Relaxed point defects in Zr4SiN2 (Cmcm)

Each is one defect in a periodic cell, named by the atoms that it adds and removes. Nearby atoms may have rearranged, and its site needn't be the most stable one. Unless it was free, the lattice is the bulk crystal's, which may come from another functional.

One interstitial F atom (FN20Si10Zr40), relaxed in PBEsol with the lattice free:
71
Lattice="8.4992 -5.454 0 16.9985 0 0 0 0 11.3999" pbc="T T T"
Zr 15.302 -5.451 0.003
Zr 25.474 -5.451 0.003
Zr 11.889 -5.441 0.049
N 5.105 -1.452 0.71
N 18.672 -1.452 0.71
N 8.504 -1.448 0.714
N 15.273 -1.448 0.714
N 11.889 -1.413 0.751
Zr 6.81 -2.893 1.221
Zr 10.202 -2.897 1.238
Zr 13.575 -2.897 1.238
Zr 16.967 -2.893 1.221
Zr 20.388 -2.885 1.221
Si 8.496 -4.266 2.846
Si 11.889 -4.299 2.846
Si 15.281 -4.266 2.846
Si 18.679 -4.228 2.846
Si 22.097 -4.228 2.846
Zr 1.678 -0.826 2.846
Zr 5.101 -0.826 2.846
Zr 8.503 -0.8 2.846
Zr 11.889 -0.767 2.846
Zr 15.274 -0.8 2.846
Zr 6.81 -2.893 4.47
Zr 10.202 -2.897 4.453
Zr 13.575 -2.897 4.453
Zr 16.967 -2.893 4.47
Zr 20.388 -2.885 4.47
N 11.889 -1.413 4.94
N 5.105 -1.452 4.981
N 18.672 -1.452 4.981
N 8.504 -1.448 4.977
N 15.273 -1.448 4.977
Zr 11.889 -5.441 5.642
Zr 15.302 -5.451 5.689
Zr 25.474 -5.451 5.689
Zr 18.683 -5.425 5.695
Zr 22.093 -5.425 5.695
N 6.807 -3.986 6.398
N 10.216 -4.018 6.419
N 13.561 -4.018 6.419
N 16.97 -3.986 6.398
N 20.388 -3.968 6.396
Zr 8.558 -2.553 6.914
Zr 15.219 -2.553 6.914
Zr 5.112 -2.534 6.908
Zr 18.665 -2.534 6.908
Zr 11.889 -2.423 6.864
Zr 10.067 -4.777 8.546
Zr 13.71 -4.777 8.546
Zr 16.95 -4.581 8.546
Zr 20.388 -4.573 8.546
Zr 23.825 -4.581 8.546
F 11.889 -3.706 8.546
Si 3.389 -1.258 8.546
Si 6.879 -1.292 8.546
Si 16.898 -1.292 8.546
Si 10.178 -1.089 8.546
Si 13.599 -1.089 8.546
Zr 8.558 -2.553 10.177
Zr 15.219 -2.553 10.177
Zr 5.112 -2.534 10.183
Zr 18.665 -2.534 10.183
Zr 11.889 -2.423 10.227
N 6.807 -3.986 10.694
N 10.216 -4.018 10.672
N 13.561 -4.018 10.672
N 16.97 -3.986 10.694
N 20.388 -3.968 10.695
Zr 18.683 -5.425 11.397
Zr 22.093 -5.425 11.397
